Relaxed structures from a DFT study of an N vacancy in a stack of amorphous HfO2 between TaN(001) electrodes

They can include metastable forms and reference structures, such as a clean host or a free molecule. Learned potentials proposed many of the starting structures, and made any amorphous part.

A periodic cell (Hf57N64O114Ta65), relaxed in r2SCAN:
300
Lattice="11.2093 0 0 0 11.2093 0 0.0931 0.4669 27.5963" pbc="T T T"
Ta 7.063 1.606 0.044
Ta 8.646 3.956 0.034
N 10.97 4.529 0.038
Ta 8.23 8.515 0.046
Ta 2.979 0.715 0.144
Ta 4.712 3.123 0.143
Ta 6.369 5.597 0.079
N 8.439 6.241 0.093
Ta 10.534 6.927 0.056
N 5.811 8.024 0.148
Ta 0.975 9.338 0.063
Ta 9.766 10.906 0.069
N 0.726 0.254 0.167
Ta 0.376 2.385 0.214
Ta 1.944 4.81 0.169
Ta 3.57 7.531 0.226
N 3.298 9.746 0.246
Ta 5.401 10.4 0.184
N 7.588 10.633 0.162
N 9.312 1.938 0.261
Ta 2.37 2.879 2.091
Ta 6.726 3.675 2.147
Ta 3.999 5.484 2.146
Ta 1.659 7.124 2.094
N 7.981 8.364 2.072
Ta 10.154 8.902 2.14
Ta 4.996 1.124 2.174
N 8.831 4.123 2.182
N 6.232 5.833 2.193
N 10.647 6.734 2.196
N 1.194 9.245 2.226
N 9.713 11.085 2.249
N 2.729 0.784 2.284
N 4.527 3.309 2.331
Ta 8.448 6.265 2.295
N 5.532 10.144 2.294
Ta 0.609 0.143 2.388
N 7.142 1.482 2.361
N 0.251 2.382 2.364
N 1.827 4.968 2.386
N 3.743 7.699 2.419
Ta 3.332 9.881 2.437
Ta 7.678 10.514 2.359
Ta 9.265 1.998 2.505
Ta 10.885 4.575 2.468
Ta 5.888 7.965 2.455
Ta 7.98 8.459 4.289
Ta 2.886 0.558 4.436
N 5.045 1.143 4.408
N 6.688 3.772 4.404
N 4.235 5.293 4.362
Ta 6.291 6.006 4.395
Ta 10.478 6.584 4.364
N 1.461 7.201 4.38
Ta 1.071 9.423 4.414
Ta 0.069 2.44 4.503
N 2.431 2.85 4.478
Ta 8.887 4.037 4.505
Ta 2.079 5.105 4.539
N 10.171 8.856 4.455
Ta 5.274 10.206 4.471
Ta 9.691 11.194 4.492
N 0.698 0.359 4.607
Ta 7.29 1.575 4.551
N 8.394 6.268 4.628
Ta 3.727 7.435 4.572
N 3.19 9.563 4.642
N 7.519 10.595 4.619
Ta 4.591 3.206 4.669
N 11.108 4.582 4.714
N 5.798 8.13 4.72
N 8.037 8.408 6.357
Ta 9.257 2.01 6.55
N 2.981 0.81 6.578
N 1.919 4.867 6.622
Ta 4.025 5.596 6.629
N 6.267 5.803 6.639
N 10.608 6.728 6.617
N 0.992 9.194 6.577
Ta 5.101 1.295 6.656
N 0.212 2.35 6.676
Ta 6.689 3.585 6.714
N 8.794 4.22 6.69
Ta 1.589 7.048 6.687
N 3.672 7.777 6.74
N 5.369 10.26 6.691
N 9.76 11.045 6.685
Ta 0.827 0.223 6.805
N 7.24 1.33 6.752
N 4.447 3.448 6.762
Ta 3.111 9.88 6.789
Ta 2.323 2.785 6.907
Ta 5.944 8.043 6.864
Ta 10.976 4.559 6.963
Ta 8.401 6.417 6.995
Ta 10.058 8.865 6.961
Ta 7.592 10.388 7.013
Ta 2.786 0.75 8.812
N 9.262 1.969 8.814
Ta 4.67 3.23 8.843
Ta 1.953 5.159 8.79
N 4.118 5.466 8.837
N 1.584 7.243 8.819
Ta 0.977 9.32 8.803
N 4.967 1.061 8.855
Ta 7.062 1.716 8.863
Ta 0.169 2.547 8.868
N 6.774 3.829 8.88
Ta 9.008 4.127 8.941
Ta 6.251 5.98 8.876
Ta 10.528 6.804 8.913
Ta 3.938 7.651 8.872
Ta 5.444 10.036 8.898
Ta 9.805 11.023 8.858
N 0.64 0.367 8.995
N 3.2 9.757 8.991
N 2.422 2.953 9.133
Ta 7.995 8.483 9.226
N 7.577 10.704 9.173
N 11.104 4.729 9.267
N 8.425 6.273 9.277
N 10.091 8.897 9.318
N 5.955 8.028 9.683
O 1.114 9.28 10.847
O 6.823 1.446 10.876
O 1.99 5.182 10.912
O 3.035 0.784 10.95
O 0.278 2.566 10.994
O 9.132 4.13 10.982
O 6.351 5.748 11.016
O 3.67 7.72 10.977
O 5.056 10.173 11.019
O 9.719 11.237 11.018
O 4.612 3.125 11.064
O 10.451 6.835 11.077
Hf 7.764 10.821 11.317
Hf 2.414 3.007 11.36
Hf 8.361 5.953 11.507
Hf 2.999 9.772 11.453
Hf 11.132 4.691 11.645
Hf 10.466 8.982 11.568
Hf 5.008 1.049 11.782
Hf 5.731 7.666 11.754
Hf 10.829 1.327 12.545
Hf 2.774 6.398 12.45
Hf 5.349 4.226 12.829
O 4.713 6.173 12.807
O 0.044 10.55 12.798
O 6.419 11.207 12.825
O 7.505 7.322 12.855
O 3.176 4.278 13.024
O 2.456 8.354 12.958
O 1.781 1.875 13.051
O 7.321 4.295 13.123
O 9.647 5.467 13.114
O 3.383 10.739 13.237
O 8.927 1.693 13.251
O 0.977 5.743 13.294
O 8.645 10.005 13.282
O 4.967 2.226 13.478
O 10.814 3.331 13.451
O 10.589 8.169 13.503
O 5.313 8.603 13.627
Hf 1.549 3.77 14.102
Hf 8.912 3.705 14.159
Hf 7.61 0.482 14.331
Hf 7.284 8.43 14.516
O 0.159 0.921 14.641
Hf 10.791 6.488 14.62
Hf 3.524 8.855 14.595
Hf 10.481 9.949 14.591
Hf 2.362 0.657 14.695
O 5.313 4.34 15.023
O 3.046 6.934 15.047
O 1.669 9.912 15.106
O 7.016 2.083 15.331
O 2.805 2.694 15.36
O 6.584 10.157 15.352
O 4.217 0.447 15.571
O 9.369 5.313 15.586
Hf 4.863 2.417 15.681
O 0.782 4.984 15.741
O 9.035 8.7 15.703
O 9.086 11.335 15.651
O 6.693 7.076 15.776
O 0.575 7.591 16.036
O 9.426 2.778 16.056
Hf 10.858 1.261 16.544
Hf 5.993 5.468 16.542
O 10.927 10.324 16.628
Hf 2.183 6.178 16.721
O 3.616 9.297 16.701
O 1.691 0.894 16.908
Hf 5.449 10.576 17.016
Hf 1.313 9.223 17.09
O 4.134 5.692 17.206
O 5.745 1.406 17.291
O 7.05 3.875 17.288
Hf 10.146 4.5 17.299
Hf 7.796 1.837 17.365
O 0.356 3.025 17.432
Hf 9.057 9.786 17.477
O 7.39 10.917 17.748
O 4.112 3.061 17.915
O 9.584 0.711 18.07
O 2.232 7.615 18.07
Hf 2.097 2.44 18.217
O 5.632 8.863 18.267
O 8.815 5.591 18.447
O 11.261 5.911 18.462
O 10.781 8.727 18.526
O 9.212 3.131 18.637
O 2.261 4.693 18.592
O 6.182 5.79 18.741
O 8.213 8.301 18.654
O 4.339 11.043 18.725
Hf 3.701 8.938 18.9
O 1.9 9.999 18.942
Hf 4.236 5.043 19.245
Hf 4.953 1.622 19.309
O 6.929 2.273 19.321
Hf 7.509 4.291 19.354
Hf 9.728 7.162 19.396
O 0.783 1.591 19.598
O 4.201 7.101 19.617
Hf 6.444 7.705 19.73
Hf 9.983 1.58 19.91
O 3.108 2.186 20.095
Hf 1.272 5.653 20.145
O 10.391 10.801 20.358
Hf 0.773 9.623 20.504
O 5.441 3.927 20.619
O 8.372 0.722 20.781
O 8.005 6.657 20.774
O 1.66 7.65 20.876
O 0.748 3.924 20.975
O 10.612 6.006 21.025
O 4.2 9.214 20.966
O 7.067 9.27 21.008
O 5.527 0.839 21.095
O 8.417 3.555 21.063
O 3.187 5.345 21.054
O 10.219 8.527 21.101
Hf 1.578 1.96 21.524
O 5.617 6.867 21.524
Hf 8.858 10.163 21.658
Hf 7.146 1.898 21.82
O 10.657 2.041 21.828
Hf 3.564 7.397 21.849
O 1.678 10.957 21.77
Hf 10.104 4.189 22.026
Hf 5.585 10.239 22.143
Hf 4.574 4.253 22.571
Hf 7.23 6.887 22.707
O 2.887 3.059 22.792
Hf 10.45 7.314 22.754
O 7.164 11.279 22.906
O 9.168 5.762 23.158
O 8.704 8.447 23.176
O 9.849 11.05 23.188
O 5.835 2.592 23.281
O 6.497 5.055 23.338
O 2.644 8.651 23.321
O 8.679 2.691 23.407
O 3.909 6.031 23.402
O 4.226 11.116 23.426
O 5.921 8.54 23.455
O 11.176 3.763 23.639
O 0.787 6.359 23.599
O 1.207 1.334 23.668
Hf 2.318 10.691 23.815
O 11.219 8.871 23.877
Hf 10.379 1.688 24.036
Hf 7.396 3.756 24.71
Hf 2.28 2.893 24.825
Hf 9.566 9.752 24.818
Hf 5.269 1.188 24.897
O 4.214 3.783 24.861
Hf 1.523 7.839 24.991
Hf 11.075 5.037 25.253
O 3.08 1.147 25.366
Hf 4.192 5.767 25.439
O 7.128 1.883 25.494
Hf 5.84 8.585 25.488
O 9.847 0.492 25.601
O 9.124 4.43 25.583
O 2.006 5.277 25.594
O 6.119 6.535 25.573
O 10.783 6.993 25.647
O 3.718 7.824 25.631
O 7.841 8.982 25.628
O 1.668 9.849 25.562
O 0.387 2.866 25.743
O 5.517 10.564 25.693
N 6.683 4.133 26.702
N 10.348 9.381 26.714
N 5.028 1.639 26.915
N 2.637 3.253 27.345
N 1.594 7.561 27.408
N 4.234 5.81 27.564
